Relaxed structures from a DFT study of interstitial H at the Σ11 (113)[1-10] symmetric tilt grain boundary in fluorite CoSi2

They can include metastable forms and reference structures, such as a clean host or a free molecule. Learned potentials proposed many of the starting structures, and made any amorphous part.

A periodic cell (Co60HSi120), relaxed in r2SCAN with the first 26 atoms held:
181
Lattice="9.3966 6.233 0 -5.638 6.233 0 0 0 24.167" pbc="T T T"
Si -1.751 3.025 0.036
Si 1.753 2.995 0.038
Si 3.632 9.229 0.038
Si 0.128 9.258 0.036
Si -3.774 4.719 1.103
Si 3.744 4.719 1.103
Si 0.012 4.784 1.135
Si 1.891 11.017 1.135
Si -1.89 6.442 1.382
Si 5.627 6.442 1.382
Si 0.009 0.153 1.489
Si 1.889 6.386 1.489
Si 1.903 6.186 22.574
Si 3.783 12.419 22.574
Si -1.891 6.326 22.694
Si 5.626 6.326 22.694
Co -0.003 2.228 22.853
Co 1.876 8.461 22.853
Si -3.765 4.527 23.04
Si 3.752 4.527 23.04
Si -0.001 4.692 23.037
Si 1.878 10.925 23.037
Co -3.831 6.83 24.094
Co 3.687 6.83 24.094
Co 0.06 6.886 24.142
Co 7.578 6.886 24.142
Co -1.873 4.108 2.029
Co 5.644 4.108 2.03
Co 1.87 4.044 2.053
Co 3.749 10.277 2.053
Si 1.882 1.765 2.287
Si -0.001 8.031 2.284
Si 3.762 7.999 2.288
Si 7.516 8.031 2.284
Si -0.012 3.488 3.287
Si 3.768 3.486 3.271
Si 1.867 9.721 3.287
Si 5.648 9.72 3.271
Co -1.874 7.44 3.45
Co -0.003 1.212 3.481
Co 1.877 7.445 3.481
Co 5.643 7.44 3.451
Si 1.877 5.19 4.046
Si 3.758 11.423 4.046
Si -1.877 5.196 4.051
Si 5.64 5.197 4.052
Si -3.753 6.875 4.717
Si -0.006 6.887 4.739
Si 3.765 6.875 4.718
Si 7.512 6.887 4.741
Co -3.756 4.624 5.246
Co 3.759 4.624 5.245
Co -0.003 4.631 5.257
Co 1.878 10.864 5.256
Si -1.873 8.55 5.543
Si 5.645 8.551 5.543
Si -0.005 2.325 5.551
Si 1.875 8.558 5.551
Si 1.879 4.048 6.422
Si -1.882 4.055 6.436
Si 5.635 4.051 6.431
Si 3.761 10.281 6.422
Co 1.88 1.738 6.72
Co 3.76 7.972 6.722
Co -0.001 7.988 6.759
Co 7.516 7.99 6.763
Si -3.763 5.728 7.241
Si 0.006 5.732 7.247
Si 3.75 5.728 7.239
Si 7.528 5.732 7.246
Si 0.006 1.184 7.945
Si -1.886 7.415 7.948
Si 1.884 7.416 7.943
Si 5.632 7.416 7.946
Co -1.881 5.178 8.5
Co 1.878 5.166 8.496
Co 5.635 5.173 8.489
Co 3.764 11.399 8.497
Si 1.887 2.85 8.668
Si -1.883 2.89 8.736
Si -0.007 9.118 8.733
Si 3.768 9.085 8.669
Si -3.677 4.59 9.692
Si -0.071 4.611 9.672
Si 3.833 4.583 9.677
Si 1.816 10.84 9.658
Co 0.033 2.327 9.992
Co -1.905 8.504 10.004
Co 5.615 8.505 10.01
Co 1.907 8.561 9.988
Si -0.015 0.05 10.471
Si 5.654 6.166 10.539
Si 1.85 6.283 10.473
Si -1.867 6.138 10.605
Co 1.879 4.003 10.757
Co 3.77 10.237 10.761
Si 3.753 7.779 10.943
Si 0.006 7.94 10.95
Si 1.882 1.538 10.95
Si 7.532 7.95 10.952
Co 0.071 5.639 12.005
Co 3.678 5.564 12.022
Co 7.607 5.627 11.972
Si 0.13 3.24 12.118
Si 3.619 3.199 12.109
Co -3.813 5.567 12.065
Si 5.512 9.423 12.124
Si 2.017 9.464 12.112
Si 1.869 1.444 13.214
Si 5.65 5.864 13.198
Si 0.009 7.748 13.18
Si 3.737 7.664 13.202
Si 7.537 7.728 13.178
Si -1.869 6.025 13.469
Si 1.859 6.085 13.566
Si 3.758 12.309 13.566
Co 0.013 2.187 14.132
Co 5.627 8.302 14.12
Co -1.886 8.366 14.112
Co 1.883 8.425 14.132
Si -3.755 4.408 14.371
Si 3.737 4.428 14.361
Si -0.005 4.465 14.371
Si 1.891 10.691 14.368
H 5.597 6.57 14.822
Si -0.012 9.005 15.347
Si -1.883 2.733 15.359
Si 1.888 2.747 15.373
Si 3.766 8.967 15.375
Co -1.888 5.015 15.535
Co 5.629 5.094 15.479
Co 1.876 5.03 15.565
Co 3.769 11.247 15.561
Si 0.007 1.044 16.133
Si -1.883 7.268 16.131
Si 1.876 7.288 16.134
Si 5.637 7.36 16.302
Si -3.75 5.582 16.83
Si -0.011 5.604 16.807
Si 3.751 5.595 16.835
Si 7.522 5.602 16.806
Co 1.886 1.606 17.345
Co -0.007 7.866 17.325
Co 3.748 7.851 17.371
Co 7.529 7.852 17.358
Si -1.88 3.926 17.639
Si 1.881 3.914 17.637
Si 5.631 3.941 17.613
Si 3.76 10.155 17.644
Si 0.013 2.195 18.522
Si -1.878 8.417 18.527
Si 1.865 8.429 18.523
Si 5.642 8.438 18.576
Co 0.003 4.508 18.811
Co 3.763 4.486 18.842
Co 1.87 10.743 18.803
Co -3.757 4.489 18.856
Si -3.765 6.743 19.342
Si 0.006 6.751 19.326
Si 3.745 6.74 19.354
Si 7.529 6.748 19.351
Si -1.869 5.059 20.042
Si 1.876 5.057 20.036
Si 5.642 5.056 20.044
Si 3.75 11.29 20.037
Co 0.003 1.072 20.597
Co -1.875 7.294 20.592
Co 1.874 7.305 20.596
Co 5.639 7.292 20.601
Si -0.007 3.39 20.76
Si 3.765 3.352 20.821
Si 1.869 9.625 20.758
Si 5.644 9.588 20.837
Si 1.954 1.625 21.768
Si -0.081 7.88 21.786
Si 3.828 7.858 21.77
Si 7.439 7.879 21.789
Co 1.85 3.91 22.08
Co -1.854 3.961 22.096
Co 5.663 3.96 22.096
Co 3.728 10.144 22.08

A periodic cell (Co60HSi120), relaxed in r2SCAN with the first 26 atoms held:
181
Lattice="9.3966 6.233 0 -5.638 6.233 0 0 0 24.167" pbc="T T T"
Si -1.751 3.025 0.036
Si 1.753 2.995 0.038
Si 3.632 9.229 0.038
Si 0.128 9.258 0.036
Si -3.774 4.719 1.103
Si 3.744 4.719 1.103
Si 0.012 4.784 1.135
Si 1.891 11.017 1.135
Si -1.89 6.442 1.382
Si 5.627 6.442 1.382
Si 0.009 0.153 1.489
Si 1.889 6.386 1.489
Si 1.903 6.186 22.574
Si 3.783 12.419 22.574
Si -1.891 6.326 22.694
Si 5.626 6.326 22.694
Co -0.003 2.228 22.853
Co 1.876 8.461 22.853
Si -3.765 4.527 23.04
Si 3.752 4.527 23.04
Si -0.001 4.692 23.037
Si 1.878 10.925 23.037
Co -3.831 6.83 24.094
Co 3.687 6.83 24.094
Co 0.06 6.886 24.142
Co 7.578 6.886 24.142
Co -1.873 4.109 2.03
Co 5.645 4.11 2.031
Co 1.87 4.045 2.053
Co 3.749 10.279 2.054
Si 1.882 1.767 2.288
Si -0.001 8.033 2.286
Si 3.762 8 2.288
Si 7.516 8.033 2.285
Si -0.013 3.49 3.287
Si 3.768 3.49 3.273
Si 1.868 9.724 3.289
Si 5.648 9.723 3.274
Co -0.004 1.214 3.481
Co -1.875 7.442 3.451
Co 1.878 7.447 3.482
Co 5.643 7.443 3.453
Si 1.878 5.193 4.046
Si 3.758 11.425 4.047
Si -1.879 5.2 4.052
Si 5.641 5.2 4.053
Si -3.753 6.879 4.718
Si -0.005 6.893 4.741
Si 3.765 6.881 4.722
Si 7.511 6.892 4.745
Co -3.758 4.628 5.249
Co 3.761 4.629 5.248
Co -0.004 4.636 5.255
Co 1.879 10.869 5.259
Si -1.873 8.555 5.544
Si 5.644 8.555 5.547
Si -0.007 2.329 5.552
Si 1.878 8.563 5.552
Si -1.882 4.062 6.439
Si 1.876 4.052 6.419
Si 5.638 4.061 6.436
Si 3.759 10.29 6.43
Co 1.879 1.744 6.719
Co 3.76 7.979 6.729
Co 0.001 8 6.762
Co 7.516 7.996 6.767
Si -3.766 5.736 7.244
Si 0 5.742 7.243
Si 3.752 5.738 7.235
Si 7.527 5.739 7.248
Si -1.886 7.421 7.944
Si 1.884 7.424 7.948
Si 0.005 1.195 7.951
Si 5.634 7.426 7.959
Co -1.883 5.187 8.502
Co 1.867 5.173 8.488
Co 5.64 5.181 8.507
Co 3.758 11.414 8.505
Si -1.88 2.903 8.737
Si 1.885 2.856 8.668
Si 0.005 9.121 8.74
Si 3.769 9.098 8.676
Si 3.807 4.573 9.594
Si -3.679 4.612 9.696
Si -0.061 4.626 9.673
Si 1.814 10.842 9.678
Co 0.038 2.352 9.996
Co -1.907 8.501 9.998
Co 5.618 8.539 10.009
Co 1.921 8.553 10.009
Si -0.024 0.069 10.483
Si 1.859 6.286 10.474
Si -1.862 6.146 10.607
Si 5.679 6.201 10.551
Co 1.923 4.025 10.776
Co 3.765 10.26 10.769
Si 1.878 1.548 10.95
Si 3.779 7.776 10.964
Si 0.005 7.94 10.953
Si 7.532 7.969 10.956
H 4.892 4.419 11.983
Co 0.094 5.654 12.012
Co 7.605 5.679 12.007
Si 3.644 3.16 12.12
Si 0.143 3.257 12.123
Co 3.844 5.517 12.101
Co -3.814 5.598 12.058
Si 2.03 9.494 12.124
Si 5.514 9.469 12.121
Si 1.865 1.457 13.22
Si 3.764 7.681 13.217
Si 0.016 7.756 13.187
Si 7.54 7.782 13.185
Si -1.863 6.033 13.466
Si 5.689 6.083 13.54
Si 1.89 6.083 13.577
Si 3.748 12.333 13.576
Co 0.015 2.207 14.143
Co -1.886 8.362 14.122
Co 1.899 8.423 14.129
Co 5.639 8.393 14.122
Si 3.743 4.424 14.439
Si -3.76 4.461 14.374
Si -0.005 4.482 14.382
Si 1.879 10.702 14.382
Si -1.883 2.763 15.366
Si 1.891 2.751 15.382
Si 0.001 8.98 15.363
Si 3.773 8.992 15.375
Co -1.887 5.04 15.542
Co 1.871 5.032 15.582
Co 5.638 5.027 15.554
Co 3.757 11.27 15.569
Si 0.001 1.055 16.136
Si -1.881 7.279 16.148
Si 1.879 7.286 16.136
Si 5.637 7.279 16.138
Si -3.755 5.588 16.834
Si -0.01 5.6 16.815
Si 3.764 5.588 16.838
Si 7.514 5.599 16.817
Co 3.761 7.844 17.344
Co 7.516 7.85 17.338
Co -0.001 7.851 17.342
Co 1.88 1.61 17.353
Si -1.886 3.925 17.635
Si 1.881 3.915 17.648
Si 5.635 3.92 17.643
Si 3.763 10.15 17.641
Si -0.002 2.19 18.519
Si -1.877 8.416 18.532
Si 1.88 8.423 18.518
Si 5.641 8.416 18.528
Co -0.003 4.5 18.816
Co 1.882 10.732 18.816
Co -3.758 4.481 18.853
Co 3.759 4.482 18.854
Si -3.767 6.738 19.342
Si 0.007 6.743 19.337
Si 3.752 6.739 19.339
Si 7.524 6.743 19.335
Si -1.874 5.054 20.044
Si 1.873 5.053 20.039
Si 5.645 5.053 20.043
Si 3.755 11.286 20.039
Co -0.001 1.069 20.593
Co -1.877 7.29 20.594
Co 1.88 7.302 20.593
Co 5.641 7.29 20.592
Si 3.764 3.347 20.828
Si -0.008 3.386 20.763
Si 1.873 9.618 20.763
Si 5.643 9.58 20.827
Si 1.951 1.624 21.767
Si -0.079 7.879 21.784
Si 3.831 7.857 21.767
Si 7.438 7.878 21.785
Co 1.85 3.908 22.082
Co -1.854 3.959 22.097
Co 5.663 3.96 22.097
Co 3.729 10.141 22.082

A periodic cell (Co60HSi120), relaxed in r2SCAN with the first 26 atoms held:
181
Lattice="9.3966 6.233 0 -5.638 6.233 0 0 0 24.167" pbc="T T T"
Si -1.751 3.025 0.036
Si 1.753 2.995 0.038
Si 3.632 9.229 0.038
Si 0.128 9.258 0.036
Si -3.774 4.719 1.103
Si 3.744 4.719 1.103
Si 0.012 4.784 1.135
Si 1.891 11.017 1.135
Si -1.89 6.442 1.382
Si 5.627 6.442 1.382
Si 0.009 0.153 1.489
Si 1.889 6.386 1.489
Si 1.903 6.186 22.574
Si 3.783 12.419 22.574
Si -1.891 6.326 22.694
Si 5.626 6.326 22.694
Co -0.003 2.228 22.853
Co 1.876 8.461 22.853
Si -3.765 4.527 23.04
Si 3.752 4.527 23.04
Si -0.001 4.692 23.037
Si 1.878 10.925 23.037
Co -3.831 6.83 24.094
Co 3.687 6.83 24.094
Co 0.06 6.886 24.142
Co 7.578 6.886 24.142
Co -1.873 4.11 2.03
Co 5.644 4.11 2.03
Co 1.869 4.045 2.054
Co 3.749 10.279 2.053
Si 1.882 1.767 2.288
Si -0.001 8.033 2.285
Si 3.761 8 2.288
Si 7.516 8.033 2.284
Si -0.013 3.492 3.29
Si 3.767 3.489 3.272
Si 1.867 9.723 3.287
Si 5.648 9.724 3.273
Co -0.004 1.215 3.482
Co -1.875 7.443 3.45
Co 1.876 7.446 3.481
Co 5.643 7.444 3.451
Si 1.875 5.193 4.047
Si 3.757 11.427 4.045
Si -1.877 5.201 4.052
Si 5.638 5.2 4.051
Si -3.754 6.882 4.721
Si -0.007 6.892 4.742
Si 3.765 6.879 4.718
Si 7.51 6.894 4.744
Co -3.756 4.631 5.246
Co 3.758 4.629 5.246
Co -0.004 4.637 5.261
Co 1.875 10.869 5.256
Si -1.875 8.556 5.544
Si 5.642 8.557 5.544
Si -0.007 2.331 5.553
Si 1.873 8.563 5.551
Si -1.884 4.066 6.443
Si 1.879 4.056 6.428
Si 5.631 4.06 6.434
Si 3.761 10.286 6.418
Co 1.879 1.75 6.723
Co 3.758 7.976 6.721
Co -0.004 7.996 6.762
Co 7.512 8.002 6.768
Si -3.759 5.74 7.24
Si 3.746 5.733 7.242
Si 7.526 5.747 7.233
Si 0.007 5.74 7.252
Si 0.004 1.196 7.946
Si 1.883 7.417 7.943
Si -1.888 7.428 7.955
Si 5.628 7.43 7.955
Co -1.879 5.194 8.508
Co 1.876 5.168 8.507
Co 5.633 5.187 8.496
Co 3.769 11.412 8.486
Si -1.891 2.907 8.741
Si 1.878 2.855 8.677
Si -0.012 9.125 8.736
Si 3.764 9.096 8.665
Si 1.834 10.825 9.572
Si -3.693 4.617 9.692
Si -0.078 4.614 9.685
Si 3.835 4.597 9.695
Co 0.011 2.319 10.007
Co -1.906 8.519 10.015
Co 1.913 8.556 9.982
Co 5.6 8.552 10.009
Si -0.035 0.055 10.479
Si 5.631 6.206 10.534
Si 1.854 6.288 10.485
Si -1.875 6.154 10.613
Co 1.874 4.011 10.765
Co 3.721 10.267 10.772
Si 1.874 1.553 10.953
Si 3.756 7.788 10.952
Si 0.009 7.944 10.952
Si 7.499 7.95 10.961
H 6.415 4.473 11.981
Co 7.451 5.592 12.03
Co 0.066 5.652 12.013
Si 3.615 3.226 12.122
Si 0.134 3.251 12.124
Co -3.85 5.606 12.062
Co 3.682 5.606 12.057
Si 1.995 9.432 12.12
Si 5.476 9.472 12.123
Si 1.861 1.463 13.219
Si 3.745 7.7 13.217
Si 0.016 7.763 13.187
Si 7.512 7.753 13.186
Si -1.874 6.038 13.464
Si 5.617 6.083 13.544
Si 1.866 6.095 13.578
Si 3.727 12.319 13.582
Co -0.004 2.189 14.132
Co -1.888 8.369 14.114
Co 1.891 8.435 14.143
Co 5.622 8.396 14.123
Si 3.76 4.442 14.377
Si -3.756 4.461 14.38
Si -0.005 4.474 14.374
Si 1.898 10.69 14.457
Si 1.884 2.75 15.375
Si -1.892 2.763 15.361
Si -0.016 8.983 15.367
Si 3.768 8.992 15.387
Co -1.878 5.042 15.539
Co 1.882 5.027 15.566
Co 5.633 5.031 15.555
Co 3.774 11.273 15.589
Si 0.005 1.058 16.139
Si -1.88 7.283 16.142
Si 1.882 7.282 16.137
Si 5.636 7.281 16.14
Si -3.745 5.592 16.839
Si -0.003 5.598 16.809
Si 3.761 5.586 16.838
Si 7.514 5.604 16.823
Co 0.001 7.847 17.341
Co 7.516 7.853 17.336
Co 1.884 1.615 17.351
Co 3.761 7.841 17.35
Si -1.884 3.927 17.634
Si 1.885 3.918 17.642
Si 5.631 3.919 17.643
Si 3.767 10.148 17.651
Si 0 2.191 18.518
Si -1.874 8.417 18.532
Si 1.88 8.422 18.519
Si 5.641 8.418 18.53
Co 0 4.5 18.811
Co 1.879 10.732 18.816
Co -3.754 4.483 18.856
Co 3.76 4.482 18.857
Si -3.765 6.74 19.34
Si 0.008 6.743 19.337
Si 3.752 6.738 19.342
Si 7.524 6.745 19.335
Si -1.871 5.054 20.044
Si 1.874 5.053 20.039
Si 5.645 5.054 20.044
Si 3.755 11.287 20.04
Co -0.001 1.07 20.593
Co -1.876 7.29 20.594
Co 1.879 7.302 20.594
Co 5.641 7.29 20.593
Si 3.764 3.347 20.829
Si -0.007 3.386 20.761
Si 1.873 9.618 20.763
Si 5.645 9.58 20.828
Si 1.951 1.624 21.766
Si -0.079 7.879 21.785
Si 3.831 7.857 21.767
Si 7.438 7.878 21.785
Co 1.849 3.908 22.082
Co -1.854 3.959 22.097
Co 5.663 3.96 22.097
Co 3.729 10.141 22.082

A periodic cell (Co60HSi120), relaxed in r2SCAN with the first 26 atoms held:
181
Lattice="9.3966 6.233 0 -5.638 6.233 0 0 0 24.167" pbc="T T T"
Si -1.751 3.025 0.036
Si 1.753 2.995 0.038
Si 3.632 9.229 0.038
Si 0.128 9.258 0.036
Si -3.774 4.719 1.103
Si 3.744 4.719 1.103
Si 0.012 4.784 1.135
Si 1.891 11.017 1.135
Si -1.89 6.442 1.382
Si 5.627 6.442 1.382
Si 0.009 0.153 1.489
Si 1.889 6.386 1.489
Si 1.903 6.186 22.574
Si 3.783 12.419 22.574
Si -1.891 6.326 22.694
Si 5.626 6.326 22.694
Co -0.003 2.228 22.853
Co 1.876 8.461 22.853
Si -3.765 4.527 23.04
Si 3.752 4.527 23.04
Si -0.001 4.692 23.037
Si 1.878 10.925 23.037
Co -3.831 6.83 24.094
Co 3.687 6.83 24.094
Co 0.06 6.886 24.142
Co 7.578 6.886 24.142
Co -1.873 4.111 2.032
Co 5.644 4.111 2.032
Co 1.87 4.046 2.055
Co 3.749 10.28 2.055
Si 1.883 1.768 2.289
Si -0.001 8.034 2.286
Si 3.761 8.001 2.289
Si 7.516 8.034 2.286
Si -0.012 3.494 3.292
Si 3.768 3.493 3.276
Si 1.867 9.728 3.292
Si 5.647 9.727 3.277
Co -0.003 1.216 3.483
Co -1.874 7.445 3.453
Co 1.876 7.45 3.483
Co 5.642 7.445 3.453
Si 1.877 5.196 4.048
Si 3.756 11.429 4.05
Si -1.878 5.203 4.055
Si 5.639 5.203 4.055
Si -3.753 6.885 4.724
Si -0.006 6.897 4.748
Si 3.764 6.885 4.724
Si 7.511 6.897 4.746
Co -3.757 4.634 5.253
Co -0.003 4.641 5.263
Co 3.759 4.634 5.252
Co 1.876 10.874 5.264
Si -1.873 8.56 5.548
Si 5.642 8.56 5.548
Si -0.005 2.333 5.555
Si 1.874 8.567 5.555
Si -1.882 4.07 6.444
Si 1.879 4.063 6.431
Si 5.634 4.07 6.445
Si 3.759 10.296 6.431
Co 1.881 1.752 6.727
Co 3.757 7.986 6.727
Co -0.001 8.005 6.769
Co 7.514 8.004 6.767
Si -3.764 5.743 7.249
Si 3.75 5.743 7.247
Si 0.007 5.747 7.252
Si 7.523 5.747 7.254
Si 0.005 1.2 7.95
Si -1.885 7.435 7.961
Si 1.883 7.435 7.955
Si 5.63 7.434 7.957
Co -1.881 5.197 8.511
Co 1.879 5.186 8.506
Co 5.632 5.198 8.51
Co 3.76 11.416 8.505
Si -1.887 2.906 8.739
Si 1.89 2.869 8.675
Si -0.005 9.139 8.745
Si 3.765 9.101 8.677
Si -3.68 4.609 9.7
Si -0.07 4.629 9.678
Si 3.834 4.609 9.697
Si 1.809 10.866 9.675
Co 0.03 2.348 9.993
Co -1.898 8.53 10.019
Co 5.608 8.525 10.015
Co 1.908 8.583 10.005
Si -0.021 0.069 10.482
Si 1.854 6.306 10.484
Si -1.86 6.164 10.612
Si 5.643 6.165 10.61
Co 1.881 4.031 10.769
Co 3.759 10.259 10.771
Si 1.881 1.561 10.943
Si 7.525 7.957 10.948
Si 3.753 7.8 10.964
Si 0.011 7.967 10.972
Co -3.813 5.598 12.049
Co 0.081 5.671 12.03
Co 7.586 5.664 12.004
Si 3.615 3.233 12.121
Si 0.134 3.26 12.12
Co 3.682 5.613 12.077
Si 2.001 9.499 12.121
Si 5.525 9.465 12.112
Si 1.866 1.471 13.205
Si 3.733 7.717 13.227
Si 0.02 7.77 13.203
Si 7.538 7.771 13.176
Si 5.627 6.057 13.45
Si -1.868 6.041 13.462
Si 1.867 6.104 13.596
Si 3.768 12.341 13.555
Co 0.01 2.2 14.132
Co -1.898 8.365 14.109
Co 5.641 8.369 14.103
Co 1.889 8.49 14.205
Si 1.876 10.825 14.289
Si -3.748 4.456 14.353
Si -0.007 4.475 14.374
Si 3.751 4.45 14.362
Si 1.885 2.741 15.377
Si -1.885 2.75 15.357
Si -0.107 8.994 15.374
Si 3.866 8.996 15.387
Co -1.886 5.031 15.532
Co 5.628 5.041 15.518
H 1.875 9.128 15.506
Co 3.77 11.272 15.547
Co 1.879 5.012 15.569
Si 0.004 1.055 16.13
Si -1.894 7.264 16.139
Si 5.647 7.27 16.135
Si 1.882 7.209 16.18
Si -3.755 5.581 16.828
Si -0.019 5.582 16.809
Si 3.774 5.575 16.829
Si 7.515 5.595 16.794
Co -0.007 7.836 17.33
Co 3.767 7.834 17.341
Co 7.518 7.842 17.334
Co 1.88 1.601 17.35
Si -1.888 3.915 17.631
Si 1.884 3.905 17.642
Si 5.632 3.917 17.629
Si 3.767 10.148 17.633
Si -0.002 2.184 18.517
Si -1.878 8.408 18.53
Si 1.879 8.412 18.513
Si 5.644 8.409 18.529
Co -3.759 4.476 18.848
Co -0.003 4.494 18.811
Co 3.763 4.475 18.848
Co 1.88 10.723 18.795
Si -3.768 6.733 19.341
Si 0.005 6.739 19.335
Si 3.754 6.734 19.338
Si 7.524 6.736 19.331
Si -1.874 5.049 20.04
Si 5.647 5.049 20.037
Si 1.875 5.051 20.033
Si 3.752 11.282 20.034
Co -0.003 1.065 20.593
Co -1.878 7.286 20.593
Co 1.88 7.301 20.59
Co 5.644 7.285 20.592
Si 3.765 3.344 20.826
Si -0.008 3.382 20.761
Si 1.873 9.618 20.756
Si 5.643 9.577 20.825
Si 1.949 1.623 21.764
Si -0.079 7.877 21.781
Si 3.83 7.856 21.762
Si 7.438 7.876 21.785
Co 1.85 3.909 22.079
Co -1.855 3.958 22.096
Co 5.664 3.959 22.094
Co 3.728 10.141 22.08

A slab (Co60HSi120, net moment 1.2 μB), relaxed in r2SCAN with the first 26 atoms held:
181
Lattice="9.3966 6.233 0 -5.638 6.233 0 0 0 36.9" pbc="T T F"
Si 1.898 6.158 16.86
Si 3.777 12.391 16.86
Si -1.894 6.297 16.988
Si 5.623 6.297 16.988
Co -0.006 2.196 17.152
Co 1.874 8.429 17.152
Si -3.769 4.502 17.34
Si 3.748 4.502 17.34
Si -0.004 4.662 17.339
Si 1.875 10.895 17.339
Co -3.834 6.801 18.39
Co 3.683 6.801 18.39
Co 0.057 6.857 18.439
Co 7.574 6.857 18.439
Si -1.757 2.994 18.504
Si 1.75 2.966 18.503
Si 0.123 9.226 18.504
Si 3.63 9.199 18.503
Si -3.775 4.689 19.567
Si 3.742 4.689 19.567
Si 0.009 4.753 19.599
Si 1.889 10.986 19.599
Si -1.894 6.41 19.857
Si 5.624 6.41 19.857
Si 0.006 0.122 19.954
Si 1.886 6.355 19.954
H -1.611 5.452 6.448
Si 0.092 3.247 6.498
Si 1.812 9.511 6.495
Co -0.005 5.532 6.824
Co 7.559 5.545 6.851
Si 0.072 7.856 7.25
Si 7.644 7.865 7.212
Si 1.789 1.654 7.289
Si 3.638 7.949 7.252
Si 1.917 6.119 7.9
Si -1.831 6.163 7.927
Si 5.741 6.12 7.978
Si 3.787 12.426 7.982
Co 5.613 8.357 8.227
Co -1.905 8.38 8.293
Co 0.002 2.21 8.587
Co 1.872 8.388 8.563
Si -3.786 4.368 8.707
Si 3.724 4.403 8.724
Si 0.022 4.459 8.787
Si 1.898 10.644 8.787
Si -1.951 2.72 9.568
Si 1.924 2.742 9.63
Si -0.057 8.95 9.593
Si 3.798 8.946 9.613
Co -1.934 5.021 9.863
Co 5.6 5 9.915
Co 1.896 5.013 9.973
Co 3.793 11.216 9.953
Si 5.628 7.276 10.327
Si -1.891 7.285 10.364
Si -0.007 0.988 10.452
Si 1.876 7.235 10.462
Si -0.034 5.575 11.116
Si 7.503 5.57 11.12
Si -3.752 5.571 11.17
Si 3.765 5.567 11.173
Co 1.893 1.592 11.622
Co -0.033 7.822 11.612
Co 3.788 7.822 11.618
Co 7.481 7.825 11.59
Si -1.898 3.885 11.931
Si 1.885 3.88 11.974
Si 5.623 3.874 11.961
Si 3.769 10.105 11.969
Si -0.018 2.162 12.793
Si -1.884 8.396 12.833
Si 1.874 8.391 12.793
Si 5.641 8.396 12.832
Co -0.016 4.468 13.109
Co 1.874 10.699 13.113
Co -3.756 4.453 13.172
Co 3.759 4.45 13.18
Si -3.769 6.713 13.623
Si 0 6.716 13.619
Si 3.754 6.712 13.621
Si 7.517 6.718 13.606
Si -1.878 5.025 14.344
Si 1.861 5.025 14.337
Si 5.644 5.025 14.346
Si 3.746 11.259 14.338
Co -0.008 1.048 14.875
Co -1.881 7.261 14.886
Co 1.875 7.28 14.876
Co 5.639 7.261 14.886
Si 3.762 3.314 15.137
Si -0.012 3.357 15.057
Si 5.642 9.548 15.133
Si 1.87 9.59 15.06
Si 1.944 1.595 16.057
Si 3.826 7.828 16.058
Si -0.081 7.85 16.075
Si 7.437 7.851 16.073
Co -1.856 3.93 16.399
Co 1.844 3.88 16.38
Co 5.661 3.929 16.4
Co 3.725 10.113 16.381
Co 1.869 4.016 20.518
Co -1.876 4.078 20.499
Co 5.641 4.079 20.499
Co 3.748 10.249 20.517
Si 1.879 1.738 20.76
Si -0.006 8 20.758
Si 3.758 7.971 20.759
Si 7.512 8 20.758
Si -0.013 3.453 21.746
Si 3.764 3.459 21.745
Si 1.866 9.686 21.746
Si 5.644 9.692 21.745
Co -0.003 1.18 21.95
Co -1.881 7.415 21.93
Co 1.876 7.413 21.95
Co 5.636 7.415 21.93
Si -1.888 5.171 22.521
Si 1.877 5.164 22.509
Si 5.63 5.171 22.521
Si 3.756 11.397 22.509
Si -3.757 6.849 23.203
Si 3.76 6.849 23.204
Si -0.006 6.862 23.221
Si 7.511 6.862 23.221
Co -3.765 4.593 23.724
Co -0.001 4.602 23.704
Co 3.752 4.593 23.724
Co 1.878 10.835 23.704
Si -0.01 2.302 24.013
Si -1.891 8.521 24.03
Si 1.87 8.535 24.013
Si 5.626 8.521 24.03
Si -1.874 4.028 24.89
Si 1.869 4.01 24.887
Si 5.643 4.028 24.89
Si 3.748 10.243 24.887
Co 1.844 1.705 25.225
Co 3.723 7.938 25.225
Co 0.012 7.976 25.238
Co 7.529 7.976 25.238
Si -3.77 5.705 25.711
Si 0.033 5.729 25.675
Si 3.747 5.705 25.711
Si 7.55 5.729 25.675
Si -1.886 7.408 26.418
Si 5.631 7.408 26.418
Si -0.024 1.167 26.505
Si 1.855 7.4 26.505
Co 1.842 5.126 26.947
Co -1.815 5.177 26.904
Co 5.702 5.177 26.904
Co 3.721 11.359 26.946
Si 1.808 2.825 27.176
Si -1.876 2.876 27.232
Si 0.004 9.109 27.232
Si 3.688 9.058 27.176
Si -3.681 4.613 28.012
Si 3.836 4.613 28.012
Si -0.068 4.551 28.167
Si 1.812 10.784 28.167
Co -1.944 8.6 28.338
Co 5.573 8.6 28.338
Co -0.043 2.3 28.575
Co 1.837 8.533 28.575
Si 0.01 0.061 28.933
Si -1.862 6.331 28.938
Si 1.89 6.294 28.933
Si 5.655 6.331 28.938
Co 1.912 3.968 29.23
Co 3.792 10.201 29.23
Si 1.911 1.695 29.65
Si -0.124 8.046 29.569
Si 7.393 8.047 29.569
Si 3.79 7.928 29.65
Co -3.761 5.688 29.964
Co 3.756 5.688 29.964
Si 3.923 3.505 30.415
Si 5.802 9.739 30.415
